Relaxed structures from a DFT study of the reaction N-AlMe(OiPr)* + H → N-Al(OiPr)* + CH4 (ligand's removal by a hydrogen atom; following N-H* + AlMe2(OiPr) → N-AlMe(OiPr)* + CH4; the grafted Al is bonded to one N and one NH2 of the surface) on AlN(10-10), with one NH2 on each top Al and one H on each top N

They can include metastable forms and reference structures, such as a clean host or a free molecule. Learned potentials proposed many of the starting structures, and made any amorphous part.

A slab (Al49C4H46N60O, net moment 1 μB), relaxed in r2SCAN+rVV10 with the first 72 atoms held:
160
Lattice="10.556 0 0 -4.6852 8.7729 0 0 0 30" pbc="T T F"
H 1.182 0.505 6
H 3.919 1.971 6
H 6.657 3.428 6
H -1.161 4.895 6
H 1.577 6.352 6
H 4.315 7.818 6
H 2.739 0.37 6.476
H 5.476 1.83 6.475
H 8.215 3.294 6.476
H 0.396 4.754 6.476
H 3.135 6.218 6.476
H 5.872 7.679 6.476
N 1.778 0.233 6.77
N 4.515 1.695 6.77
N 7.253 3.156 6.771
N -0.566 4.62 6.77
N 2.173 6.081 6.771
N 4.91 7.544 6.77
H 8.093 1.277 7.665
H 0.274 2.738 7.665
H 3.012 4.201 7.665
H 5.75 5.662 7.665
H -2.068 7.125 7.665
H 0.67 8.586 7.665
Al 1.391 0.721 8.49
Al 4.128 2.183 8.49
Al 6.866 3.645 8.49
Al -0.952 5.107 8.49
Al 1.786 6.569 8.49
Al 4.524 8.031 8.49
N 8.298 0.921 8.607
N 0.48 2.384 8.607
N 3.218 3.846 8.607
N 5.956 5.308 8.607
N -1.863 6.77 8.607
N 0.875 8.232 8.607
N 3.023 0.95 9.423
N 5.761 2.412 9.423
N -2.057 3.875 9.423
N 0.681 5.337 9.423
N 3.418 6.799 9.423
N -4.4 8.261 9.423
Al 6.633 0.752 9.457
Al 9.371 2.214 9.457
Al 1.553 3.676 9.457
Al 4.29 5.138 9.457
Al 7.028 6.6 9.457
Al -0.79 8.062 9.457
Al 0.003 0.001 11.213
N 6.924 0.212 11.232
Al 2.741 1.463 11.213
N -0.894 1.674 11.232
Al 5.479 2.925 11.213
N 1.843 3.136 11.232
Al -2.339 4.387 11.213
N 4.581 4.598 11.232
Al 0.398 5.849 11.213
N -3.237 6.06 11.232
Al 3.136 7.311 11.213
N -0.499 7.522 11.232
Al 5.278 0.001 12.131
N 1.648 0.213 12.116
Al 8.016 1.463 12.131
N 4.386 1.676 12.116
Al 0.198 2.925 12.131
N 7.124 3.138 12.116
Al 2.936 4.387 12.131
N -0.694 4.6 12.116
Al 5.673 5.849 12.131
N 2.043 6.062 12.116
Al -2.145 7.311 12.131
N 4.781 7.524 12.116
Al 1.377 0.735 13.909
N 8.294 0.945 13.921
Al 4.108 2.193 13.91
N 0.476 2.405 13.917
Al 6.842 3.653 13.91
N 3.213 3.866 13.919
Al -0.975 5.118 13.907
N 5.953 5.329 13.916
Al 1.765 6.579 13.902
N -1.867 6.793 13.921
Al 4.505 8.044 13.903
N 0.869 8.253 13.919
Al 6.643 0.735 14.817
N 3.02 0.949 14.823
Al -1.169 2.198 14.818
N 5.749 2.405 14.817
Al 1.568 3.649 14.818
N 8.487 3.868 14.807
Al 4.311 5.112 14.815
N 0.674 5.327 14.801
Al 7.042 6.578 14.819
N 3.414 6.788 14.794
Al -0.776 8.046 14.822
N -4.401 8.256 14.797
Al -0.004 0.031 16.566
N 6.917 0.221 16.602
Al 2.778 1.485 16.62
N -0.877 1.687 16.607
Al 5.452 2.907 16.616
N 1.851 3.126 16.61
Al 8.19 4.406 16.586
N 4.591 4.586 16.603
Al 0.382 5.878 16.571
N 7.303 6.059 16.61
Al 3.117 7.34 16.562
N -0.506 7.533 16.613
N 1.662 0.195 17.428
N 7.137 3.11 17.434
N -0.691 4.591 17.413
N 2.063 6.029 17.402
N 4.784 7.526 17.391
Al 8.041 1.435 17.521
Al 0.208 2.934 17.537
Al 2.95 4.374 17.482
Al 5.653 5.854 17.532
Al -2.14 7.275 17.532
Al 0.6 8.767 17.541
N 4.392 1.673 17.568
H -0.878 4.991 18.345
H 1.85 6.435 18.326
H 4.553 7.88 18.332
H 1.486 0.452 18.4
H 6.953 3.317 18.423
N 8.368 0.864 19.232
N -1.913 6.652 19.238
N 0.931 8.16 19.223
N 0.445 2.712 19.335
N 3.224 3.827 19.259
N 5.671 5.533 19.316
Al 4.198 2.142 19.419
H 9.23 1.244 19.611
H -2.72 6.125 19.564
H 2.304 3.726 19.695
H 3.765 4.559 19.725
H 1.795 8.308 19.722
H 0.928 1.986 19.843
H 5.859 4.645 19.766
H 0.319 7.566 19.76
H 7.642 1.076 19.905
H -0.19 3.17 19.975
H 5.701 6.285 19.99
H -1.619 7.241 20.004
O 5.749 2.665 20.077
H -4.333 8.369 20.109
H 2.378 0.37 20.238
C 3.107 1.06 20.674
H 8.236 2.978 20.764
H 3.76 0.444 21.302
H 2.543 1.709 21.354
C 6.203 2.632 21.419
H 7.413 4.426 21.357
C 7.543 3.353 21.518
H 6.347 1.579 21.719
H 5.028 4.311 22.095
H 4.247 2.743 22.366
C 5.201 3.268 22.377
H 7.988 3.21 22.505
H 5.585 3.253 23.4

A slab (Al49C4H46N60O, net moment 1 μB), relaxed in r2SCAN+rVV10 with the first 72 atoms held:
160
Lattice="10.556 0 0 -4.6852 8.7729 0 0 0 30" pbc="T T F"
H 1.182 0.505 6
H 3.919 1.971 6
H 6.657 3.428 6
H -1.161 4.895 6
H 1.577 6.352 6
H 4.315 7.818 6
H 2.739 0.37 6.476
H 5.476 1.83 6.475
H 8.215 3.294 6.476
H 0.396 4.754 6.476
H 3.135 6.218 6.476
H 5.872 7.679 6.476
N 1.778 0.233 6.77
N 4.515 1.695 6.77
N 7.253 3.156 6.771
N -0.566 4.62 6.77
N 2.173 6.081 6.771
N 4.91 7.544 6.77
H 8.093 1.277 7.665
H 0.274 2.738 7.665
H 3.012 4.201 7.665
H 5.75 5.662 7.665
H -2.068 7.125 7.665
H 0.67 8.586 7.665
Al 1.391 0.721 8.49
Al 4.128 2.183 8.49
Al 6.866 3.645 8.49
Al -0.952 5.107 8.49
Al 1.786 6.569 8.49
Al 4.524 8.031 8.49
N 8.298 0.921 8.607
N 0.48 2.384 8.607
N 3.218 3.846 8.607
N 5.956 5.308 8.607
N -1.863 6.77 8.607
N 0.875 8.232 8.607
N 3.023 0.95 9.423
N 5.761 2.412 9.423
N -2.057 3.875 9.423
N 0.681 5.337 9.423
N 3.418 6.799 9.423
N -4.4 8.261 9.423
Al 6.633 0.752 9.457
Al 9.371 2.214 9.457
Al 1.553 3.676 9.457
Al 4.29 5.138 9.457
Al 7.028 6.6 9.457
Al -0.79 8.062 9.457
Al 0.003 0.001 11.213
N 6.924 0.212 11.232
Al 2.741 1.463 11.213
N -0.894 1.674 11.232
Al 5.479 2.925 11.213
N 1.843 3.136 11.232
Al -2.339 4.387 11.213
N 4.581 4.598 11.232
Al 0.398 5.849 11.213
N -3.237 6.06 11.232
Al 3.136 7.311 11.213
N -0.499 7.522 11.232
Al 5.278 0.001 12.131
N 1.648 0.213 12.116
Al 8.016 1.463 12.131
N 4.386 1.676 12.116
Al 0.198 2.925 12.131
N 7.124 3.138 12.116
Al 2.936 4.387 12.131
N -0.694 4.6 12.116
Al 5.673 5.849 12.131
N 2.043 6.062 12.116
Al -2.145 7.311 12.131
N 4.781 7.524 12.116
Al 1.374 0.735 13.907
N 8.296 0.944 13.919
Al 4.109 2.193 13.909
N 0.476 2.408 13.918
Al 6.843 3.655 13.908
N 3.213 3.866 13.919
Al -0.972 5.117 13.909
N 5.95 5.33 13.916
Al 1.766 6.579 13.905
N -1.867 6.791 13.919
Al 4.503 8.041 13.906
N 0.87 8.253 13.917
Al 6.647 0.735 14.811
N 3.016 0.946 14.814
Al -1.169 2.198 14.818
N 5.753 2.407 14.81
Al 1.57 3.651 14.823
N 8.488 3.868 14.807
Al 4.308 5.112 14.818
N 0.679 5.329 14.81
Al 7.041 6.578 14.818
N 3.41 6.786 14.806
Al -0.778 8.044 14.814
N -4.403 8.255 14.799
Al -0.003 0.033 16.568
N 6.925 0.208 16.594
Al 2.77 1.497 16.607
N -0.879 1.686 16.606
Al 5.447 2.919 16.607
N 1.843 3.135 16.615
Al 8.185 4.406 16.586
N 4.588 4.596 16.604
Al 0.389 5.867 16.585
N 7.304 6.061 16.608
Al 3.123 7.329 16.581
N -0.5 7.521 16.604
N 1.666 0.2 17.419
N 7.132 3.106 17.431
N -0.701 4.593 17.417
N 4.791 7.529 17.408
Al 5.27 0.021 17.469
Al 8.041 1.432 17.522
N 4.388 1.678 17.506
Al 0.202 2.935 17.542
Al 2.973 4.334 17.531
Al 5.658 5.851 17.536
N 2.065 6.022 17.459
Al -2.138 7.282 17.525
H 1.501 0.46 18.393
H 6.955 3.318 18.42
H -0.873 4.978 18.356
H 1.888 6.361 18.407
H 4.562 7.862 18.354
N 8.315 0.873 19.246
N -1.907 6.703 19.246
N 0.41 2.743 19.341
N 3.291 3.69 19.267
N 5.7 5.498 19.308
N 0.697 8.577 19.295
Al 4.31 1.89 19.444
H -2.685 6.121 19.548
H 9.222 1.153 19.607
H 2.383 3.582 19.722
H 5.836 4.586 19.727
H 0.186 7.82 19.732
H 1.616 8.615 19.722
H 3.824 4.396 19.776
H 7.632 1.268 19.886
H 0.891 2.036 19.875
H -0.278 3.171 19.947
H 5.727 6.22 20.014
H -1.729 7.349 20.004
O 5.813 2.572 20.126
H -4.219 8.381 20.181
H 2.109 0.606 20.277
C 2.997 1.076 20.726
H 7.427 4.486 21.055
H 3.445 0.283 21.332
H 8.222 2.921 21.276
H 2.616 1.826 21.429
C 6.079 2.83 21.496
C 7.41 3.562 21.633
H 5.285 3.481 21.904
H 6.916 0.894 21.978
H 5.172 1.007 22.259
C 6.113 1.55 22.325
H 7.607 3.808 22.678
H 6.3 1.784 23.376

A slab (Al49C4H46N60O, net moment 1 μB), relaxed in r2SCAN+rVV10 with the first 72 atoms held:
160
Lattice="10.556 0 0 -4.6852 8.7729 0 0 0 30" pbc="T T F"
H 1.182 0.505 6
H 3.919 1.971 6
H 6.657 3.428 6
H -1.161 4.895 6
H 1.577 6.352 6
H 4.315 7.818 6
H 2.739 0.37 6.476
H 5.476 1.83 6.475
H 8.215 3.294 6.476
H 0.396 4.754 6.476
H 3.135 6.218 6.476
H 5.872 7.679 6.476
N 1.778 0.233 6.77
N 4.515 1.695 6.77
N 7.253 3.156 6.771
N -0.566 4.62 6.77
N 2.173 6.081 6.771
N 4.91 7.544 6.77
H 8.093 1.277 7.665
H 0.274 2.738 7.665
H 3.012 4.201 7.665
H 5.75 5.662 7.665
H -2.068 7.125 7.665
H 0.67 8.586 7.665
Al 1.391 0.721 8.49
Al 4.128 2.183 8.49
Al 6.866 3.645 8.49
Al -0.952 5.107 8.49
Al 1.786 6.569 8.49
Al 4.524 8.031 8.49
N 8.298 0.921 8.607
N 0.48 2.384 8.607
N 3.218 3.846 8.607
N 5.956 5.308 8.607
N -1.863 6.77 8.607
N 0.875 8.232 8.607
N 3.023 0.95 9.423
N 5.761 2.412 9.423
N -2.057 3.875 9.423
N 0.681 5.337 9.423
N 3.418 6.799 9.423
N -4.4 8.261 9.423
Al 6.633 0.752 9.457
Al 9.371 2.214 9.457
Al 1.553 3.676 9.457
Al 4.29 5.138 9.457
Al 7.028 6.6 9.457
Al -0.79 8.062 9.457
Al 0.003 0.001 11.213
N 6.924 0.212 11.232
Al 2.741 1.463 11.213
N -0.894 1.674 11.232
Al 5.479 2.925 11.213
N 1.843 3.136 11.232
Al -2.339 4.387 11.213
N 4.581 4.598 11.232
Al 0.398 5.849 11.213
N -3.237 6.06 11.232
Al 3.136 7.311 11.213
N -0.499 7.522 11.232
Al 5.278 0.001 12.131
N 1.648 0.213 12.116
Al 8.016 1.463 12.131
N 4.386 1.676 12.116
Al 0.198 2.925 12.131
N 7.124 3.138 12.116
Al 2.936 4.387 12.131
N -0.694 4.6 12.116
Al 5.673 5.849 12.131
N 2.043 6.062 12.116
Al -2.145 7.311 12.131
N 4.781 7.524 12.116
Al 1.378 0.737 13.909
N 8.293 0.943 13.92
Al 4.109 2.193 13.913
N 0.476 2.406 13.917
Al 6.84 3.652 13.91
N 3.212 3.864 13.918
Al -0.974 5.118 13.907
N 5.951 5.328 13.916
Al 1.765 6.579 13.9
N -1.866 6.794 13.921
Al 4.506 8.043 13.903
N 0.869 8.254 13.919
Al 6.643 0.733 14.818
N 3.019 0.952 14.828
Al -1.17 2.197 14.813
N 5.751 2.404 14.823
Al 1.568 3.648 14.822
N 8.486 3.866 14.805
Al 4.31 5.108 14.814
N 0.678 5.328 14.798
Al 7.041 6.579 14.815
N 3.413 6.786 14.795
Al -0.777 8.049 14.823
N -4.4 8.258 14.793
Al 0 0.033 16.564
N 6.915 0.218 16.606
Al 2.77 1.487 16.629
N -0.882 1.686 16.601
Al 5.455 2.902 16.626
N 1.841 3.13 16.618
Al 8.189 4.408 16.581
N 4.586 4.575 16.602
Al 0.386 5.885 16.565
N 7.301 6.055 16.603
Al 3.114 7.338 16.562
N -0.502 7.537 16.612
N 1.658 0.195 17.434
N -0.694 4.611 17.393
N 2.061 6.035 17.414
N 4.787 7.519 17.367
Al 8.046 1.426 17.515
Al 0.183 2.944 17.535
N 7.148 3.104 17.451
Al 2.946 4.375 17.492
Al 5.649 5.845 17.515
Al -2.142 7.276 17.531
N 4.389 1.677 17.579
Al 0.592 8.771 17.551
H -0.886 4.999 18.329
H 1.889 6.437 18.348
H 4.675 7.834 18.339
H 1.479 0.437 18.412
H 6.953 3.322 18.435
N 8.334 0.811 19.242
N -1.92 6.649 19.237
N 0.904 8.09 19.231
N 0.337 2.752 19.344
N 3.145 3.801 19.275
N 5.624 5.529 19.295
Al 4.138 2.141 19.425
H -2.735 6.114 19.531
H 7.677 0.106 19.567
H 2.201 3.599 19.639
H 0.237 7.394 19.551
H 5.758 4.636 19.747
H 9.849 0.027 19.801
H 0.312 1.854 19.814
H 3.589 4.542 19.816
H -0.215 3.391 19.905
H 8.404 1.507 19.971
H 5.679 6.283 19.968
H -1.741 7.308 19.984
H 1.065 8.715 20.01
O 5.723 2.544 20.101
H 2.079 0.686 20.305
C 3.047 1.047 20.663
H 7.333 4.462 21.004
H 3.571 0.178 21.066
H 8.168 2.935 21.308
H 2.809 1.687 21.524
C 6.012 2.787 21.472
C 7.321 3.558 21.611
H 6.892 0.857 21.869
H 5.21 3.408 21.909
H 5.159 0.941 22.243
C 6.097 1.492 22.271
H 7.485 3.845 22.652
H 6.336 1.703 23.316

A slab (Al49C3H42N60O, net moment 1 μB), relaxed in r2SCAN+rVV10 with the first 72 atoms held:
155
Lattice="10.556 0 0 -4.6852 8.7729 0 0 0 30" pbc="T T F"
H 1.182 0.505 6
H 3.919 1.971 6
H 6.657 3.428 6
H -1.161 4.895 6
H 1.577 6.352 6
H 4.315 7.818 6
H 2.739 0.37 6.476
H 5.476 1.83 6.475
H 8.215 3.294 6.476
H 0.396 4.754 6.476
H 3.135 6.218 6.476
H 5.872 7.679 6.476
N 1.778 0.233 6.77
N 4.515 1.695 6.77
N 7.253 3.156 6.771
N -0.566 4.62 6.77
N 2.173 6.081 6.771
N 4.91 7.544 6.77
H 8.093 1.277 7.665
H 0.274 2.738 7.665
H 3.012 4.201 7.665
H 5.75 5.662 7.665
H -2.068 7.125 7.665
H 0.67 8.586 7.665
Al 1.391 0.721 8.49
Al 4.128 2.183 8.49
Al 6.866 3.645 8.49
Al -0.952 5.107 8.49
Al 1.786 6.569 8.49
Al 4.524 8.031 8.49
N 8.298 0.921 8.607
N 0.48 2.384 8.607
N 3.218 3.846 8.607
N 5.956 5.308 8.607
N -1.863 6.77 8.607
N 0.875 8.232 8.607
N 3.023 0.95 9.423
N 5.761 2.412 9.423
N -2.057 3.875 9.423
N 0.681 5.337 9.423
N 3.418 6.799 9.423
N -4.4 8.261 9.423
Al 6.633 0.752 9.457
Al 9.371 2.214 9.457
Al 1.553 3.676 9.457
Al 4.29 5.138 9.457
Al 7.028 6.6 9.457
Al -0.79 8.062 9.457
Al 0.003 0.001 11.213
N 6.924 0.212 11.232
Al 2.741 1.463 11.213
N -0.894 1.674 11.232
Al 5.479 2.925 11.213
N 1.843 3.136 11.232
Al -2.339 4.387 11.213
N 4.581 4.598 11.232
Al 0.398 5.849 11.213
N -3.237 6.06 11.232
Al 3.136 7.311 11.213
N -0.499 7.522 11.232
Al 5.278 0.001 12.131
N 1.648 0.213 12.116
Al 8.016 1.463 12.131
N 4.386 1.676 12.116
Al 0.198 2.925 12.131
N 7.124 3.138 12.116
Al 2.936 4.387 12.131
N -0.694 4.6 12.116
Al 5.673 5.849 12.131
N 2.043 6.062 12.116
Al -2.145 7.311 12.131
N 4.781 7.524 12.116
Al 1.371 0.733 13.905
N 8.296 0.943 13.92
Al 4.11 2.193 13.906
N 0.475 2.407 13.918
Al 6.847 3.659 13.906
N 3.213 3.867 13.92
Al -0.972 5.117 13.911
N 5.951 5.331 13.918
Al 1.765 6.579 13.907
N -1.868 6.789 13.919
Al 4.503 8.041 13.907
N 0.87 8.252 13.918
Al 6.647 0.734 14.811
N 3.015 0.943 14.802
Al -1.169 2.197 14.821
N 5.759 2.409 14.797
Al 1.567 3.651 14.821
N -2.065 3.87 14.813
Al 4.309 5.115 14.819
N 0.677 5.33 14.816
Al 7.042 6.578 14.823
N 3.408 6.788 14.808
Al -0.779 8.042 14.814
N -4.404 8.254 14.802
Al -0.005 0.032 16.573
N 6.922 0.203 16.602
Al 2.761 1.495 16.588
N -0.885 1.685 16.608
Al 5.454 2.931 16.584
N 1.838 3.135 16.611
Al 8.191 4.404 16.594
N 4.589 4.602 16.607
Al 0.388 5.863 16.594
N 7.31 6.058 16.614
Al 3.126 7.326 16.585
N -0.499 7.517 16.607
N 1.667 0.199 17.413
N 4.393 1.689 17.446
N 7.13 3.106 17.429
N -0.697 4.585 17.441
N 4.793 7.524 17.412
Al 5.26 0.031 17.459
Al 8.035 1.432 17.526
Al 2.971 4.33 17.525
Al 5.664 5.849 17.548
N 2.066 6.021 17.464
Al -2.14 7.284 17.533
Al 0.207 2.918 17.553
H 1.544 0.474 18.392
H 6.938 3.321 18.415
H -0.853 4.961 18.385
H 1.906 6.341 18.423
H 4.554 7.866 18.354
N 8.335 0.847 19.235
N 0.453 2.626 19.334
N 3.257 3.673 19.266
N 5.715 5.497 19.321
N -1.889 6.775 19.277
N 0.563 8.663 19.327
Al 4.257 1.863 19.366
H 9.255 1.105 19.583
H -2.606 6.125 19.591
H 2.348 3.586 19.721
H 0.044 7.872 19.698
H 1.094 1.986 19.79
H 3.826 4.339 19.791
H 5.849 4.593 19.761
H 1.459 8.683 19.805
H 7.678 1.17 19.934
H -0.187 2.988 20.027
H 5.763 6.229 20.015
H -1.865 7.511 19.977
O 5.706 2.605 20.099
H 8.141 3.085 20.903
C 6.139 2.458 21.435
H 6.4 1.399 21.623
H 7.144 4.366 21.603
C 7.387 3.303 21.663
H 4.149 2.225 22.254
H 4.759 3.89 22.271
C 5.038 2.842 22.416
H 7.817 3.106 22.647
H 5.366 2.711 23.45

A slab (Al49C3H42N60O, net moment 1 μB), relaxed in r2SCAN+rVV10 with the first 72 atoms held:
155
Lattice="10.556 0 0 -4.6852 8.7729 0 0 0 30" pbc="T T F"
H 1.182 0.505 6
H 3.919 1.971 6
H 6.657 3.428 6
H -1.161 4.895 6
H 1.577 6.352 6
H 4.315 7.818 6
H 2.739 0.37 6.476
H 5.476 1.83 6.475
H 8.215 3.294 6.476
H 0.396 4.754 6.476
H 3.135 6.218 6.476
H 5.872 7.679 6.476
N 1.778 0.233 6.77
N 4.515 1.695 6.77
N 7.253 3.156 6.771
N -0.566 4.62 6.77
N 2.173 6.081 6.771
N 4.91 7.544 6.77
H 8.093 1.277 7.665
H 0.274 2.738 7.665
H 3.012 4.201 7.665
H 5.75 5.662 7.665
H -2.068 7.125 7.665
H 0.67 8.586 7.665
Al 1.391 0.721 8.49
Al 4.128 2.183 8.49
Al 6.866 3.645 8.49
Al -0.952 5.107 8.49
Al 1.786 6.569 8.49
Al 4.524 8.031 8.49
N 8.298 0.921 8.607
N 0.48 2.384 8.607
N 3.218 3.846 8.607
N 5.956 5.308 8.607
N -1.863 6.77 8.607
N 0.875 8.232 8.607
N 3.023 0.95 9.423
N 5.761 2.412 9.423
N -2.057 3.875 9.423
N 0.681 5.337 9.423
N 3.418 6.799 9.423
N -4.4 8.261 9.423
Al 6.633 0.752 9.457
Al 9.371 2.214 9.457
Al 1.553 3.676 9.457
Al 4.29 5.138 9.457
Al 7.028 6.6 9.457
Al -0.79 8.062 9.457
Al 0.003 0.001 11.213
N 6.924 0.212 11.232
Al 2.741 1.463 11.213
N -0.894 1.674 11.232
Al 5.479 2.925 11.213
N 1.843 3.136 11.232
Al -2.339 4.387 11.213
N 4.581 4.598 11.232
Al 0.398 5.849 11.213
N -3.237 6.06 11.232
Al 3.136 7.311 11.213
N -0.499 7.522 11.232
Al 5.278 0.001 12.131
N 1.648 0.213 12.116
Al 8.016 1.463 12.131
N 4.386 1.676 12.116
Al 0.198 2.925 12.131
N 7.124 3.138 12.116
Al 2.936 4.387 12.131
N -0.694 4.6 12.116
Al 5.673 5.849 12.131
N 2.043 6.062 12.116
Al -2.145 7.311 12.131
N 4.781 7.524 12.116
Al 1.371 0.734 13.906
N 8.297 0.943 13.919
Al 4.11 2.193 13.906
N 0.475 2.407 13.918
Al 6.847 3.659 13.905
N 3.213 3.867 13.921
Al -0.971 5.117 13.91
N 5.951 5.331 13.918
Al 1.765 6.579 13.907
N -1.868 6.789 13.919
Al 4.503 8.041 13.908
N 0.87 8.252 13.917
Al 6.648 0.734 14.81
N 3.015 0.944 14.802
Al -1.169 2.197 14.821
N 5.759 2.409 14.797
Al 1.568 3.651 14.823
N -2.065 3.87 14.812
Al 4.308 5.115 14.819
N 0.678 5.329 14.816
Al 7.042 6.578 14.821
N 3.409 6.788 14.81
Al -0.779 8.042 14.813
N -4.405 8.254 14.804
Al -0.004 0.034 16.575
N 6.922 0.202 16.599
Al 2.764 1.496 16.59
N -0.885 1.685 16.609
Al 5.455 2.932 16.583
N 1.84 3.135 16.615
Al 8.191 4.405 16.592
N 4.588 4.602 16.607
Al 0.389 5.862 16.594
N 7.308 6.059 16.612
Al 3.124 7.325 16.587
N -0.499 7.515 16.604
N 1.668 0.2 17.412
N 4.396 1.69 17.447
N 7.13 3.106 17.426
N -0.698 4.586 17.439
N 4.791 7.527 17.418
Al 5.26 0.028 17.454
Al 8.036 1.431 17.526
Al 2.972 4.327 17.532
Al 5.663 5.851 17.543
N 2.066 6.019 17.468
Al -2.14 7.286 17.53
Al 0.207 2.919 17.556
H 1.545 0.476 18.392
H 6.945 3.318 18.412
H -0.853 4.958 18.385
H 1.903 6.345 18.424
H 4.553 7.86 18.362
N 8.283 0.869 19.25
N 0.454 2.644 19.338
N 3.271 3.672 19.277
N 5.708 5.485 19.315
N -1.9 6.777 19.276
N 0.546 8.651 19.316
Al 4.266 1.85 19.368
H 9.2 1.094 19.624
H -2.626 6.135 19.583
H 2.365 3.591 19.738
H 5.869 4.574 19.723
H 0.035 7.855 19.686
H 1.084 1.996 19.798
H 3.838 4.354 19.785
H 1.433 8.702 19.808
H 7.61 1.277 19.893
H -0.23 2.959 20.014
H 5.77 6.199 20.027
H -1.873 7.513 19.976
O 5.746 2.534 20.111
H 7.552 4.204 21.053
C 5.887 2.873 21.48
H 8.026 2.589 21.601
C 7.297 3.392 21.738
H 5.175 3.683 21.728
H 6.28 0.871 22.185
H 4.564 1.314 22.196
C 5.577 1.686 22.381
H 7.39 3.764 22.76
H 5.657 1.963 23.435

A slab (Al49C3H42N60O, net moment 1 μB), relaxed in r2SCAN+rVV10 with the first 72 atoms held:
155
Lattice="10.556 0 0 -4.6852 8.7729 0 0 0 30" pbc="T T F"
H 1.182 0.505 6
H 3.919 1.971 6
H 6.657 3.428 6
H -1.161 4.895 6
H 1.577 6.352 6
H 4.315 7.818 6
H 2.739 0.37 6.476
H 5.476 1.83 6.475
H 8.215 3.294 6.476
H 0.396 4.754 6.476
H 3.135 6.218 6.476
H 5.872 7.679 6.476
N 1.778 0.233 6.77
N 4.515 1.695 6.77
N 7.253 3.156 6.771
N -0.566 4.62 6.77
N 2.173 6.081 6.771
N 4.91 7.544 6.77
H 8.093 1.277 7.665
H 0.274 2.738 7.665
H 3.012 4.201 7.665
H 5.75 5.662 7.665
H -2.068 7.125 7.665
H 0.67 8.586 7.665
Al 1.391 0.721 8.49
Al 4.128 2.183 8.49
Al 6.866 3.645 8.49
Al -0.952 5.107 8.49
Al 1.786 6.569 8.49
Al 4.524 8.031 8.49
N 8.298 0.921 8.607
N 0.48 2.384 8.607
N 3.218 3.846 8.607
N 5.956 5.308 8.607
N -1.863 6.77 8.607
N 0.875 8.232 8.607
N 3.023 0.95 9.423
N 5.761 2.412 9.423
N -2.057 3.875 9.423
N 0.681 5.337 9.423
N 3.418 6.799 9.423
N -4.4 8.261 9.423
Al 6.633 0.752 9.457
Al 9.371 2.214 9.457
Al 1.553 3.676 9.457
Al 4.29 5.138 9.457
Al 7.028 6.6 9.457
Al -0.79 8.062 9.457
Al 0.003 0.001 11.213
N 6.924 0.212 11.232
Al 2.741 1.463 11.213
N -0.894 1.674 11.232
Al 5.479 2.925 11.213
N 1.843 3.136 11.232
Al -2.339 4.387 11.213
N 4.581 4.598 11.232
Al 0.398 5.849 11.213
N -3.237 6.06 11.232
Al 3.136 7.311 11.213
N -0.499 7.522 11.232
Al 5.278 0.001 12.131
N 1.648 0.213 12.116
Al 8.016 1.463 12.131
N 4.386 1.676 12.116
Al 0.198 2.925 12.131
N 7.124 3.138 12.116
Al 2.936 4.387 12.131
N -0.694 4.6 12.116
Al 5.673 5.849 12.131
N 2.043 6.062 12.116
Al -2.145 7.311 12.131
N 4.781 7.524 12.116
Al 1.371 0.733 13.907
N 8.296 0.943 13.919
Al 4.11 2.193 13.906
N 0.475 2.406 13.918
Al 6.847 3.658 13.905
N 3.213 3.867 13.921
Al -0.971 5.117 13.91
N 5.951 5.331 13.918
Al 1.765 6.579 13.907
N -1.868 6.789 13.918
Al 4.503 8.041 13.908
N 0.87 8.252 13.918
Al 6.648 0.734 14.812
N 3.015 0.944 14.802
Al -1.169 2.196 14.821
N 5.758 2.409 14.798
Al 1.567 3.65 14.822
N -2.065 3.869 14.81
Al 4.308 5.115 14.819
N 0.678 5.329 14.814
Al 7.042 6.578 14.821
N 3.409 6.789 14.812
Al -0.779 8.042 14.812
N -4.406 8.254 14.805
Al -0.004 0.031 16.578
N 6.925 0.204 16.601
Al 2.764 1.495 16.591
N -0.886 1.682 16.609
Al 5.451 2.932 16.585
N 1.837 3.133 16.611
Al 8.192 4.406 16.589
N 4.587 4.603 16.607
Al 0.388 5.863 16.592
N 7.31 6.06 16.61
Al 3.126 7.325 16.59
N -0.499 7.516 16.602
N 1.668 0.198 17.413
N 7.128 3.109 17.423
N -0.698 4.584 17.437
N 4.793 7.523 17.428
Al 5.26 0.029 17.455
Al 8.034 1.436 17.526
N 4.394 1.69 17.452
Al 2.968 4.328 17.525
Al 5.669 5.843 17.548
N 2.065 6.02 17.465
Al -2.138 7.285 17.53
Al 0.207 2.917 17.554
H 1.547 0.475 18.393
H 6.95 3.339 18.406
H -0.85 4.957 18.383
H 1.899 6.341 18.423
H 4.56 7.85 18.374
N 8.272 0.908 19.262
N 0.46 2.638 19.335
N 3.256 3.669 19.264
N 5.752 5.457 19.315
N -1.889 6.779 19.275
N 0.548 8.648 19.314
Al 4.249 1.842 19.38
H 9.199 1.096 19.632
H -2.593 6.114 19.588
H 2.347 3.591 19.723
H 5.856 4.539 19.731
H 0.046 7.848 19.685
H 1.095 1.989 19.789
H 3.826 4.334 19.785
H 1.439 8.708 19.798
H 7.616 1.348 19.9
H -0.23 2.935 20.012
H 5.826 6.169 20.027
H -1.874 7.515 19.975
O 5.688 2.545 20.163
C 5.973 2.688 21.546
H 6.945 3.202 21.617
H 6.876 0.719 21.793
H 4.848 4.536 21.791
H 5.15 0.797 22.189
C 6.099 1.338 22.245
H 3.951 3.064 22.207
C 4.93 3.55 22.252
H 6.352 1.478 23.298
H 5.195 3.688 23.302
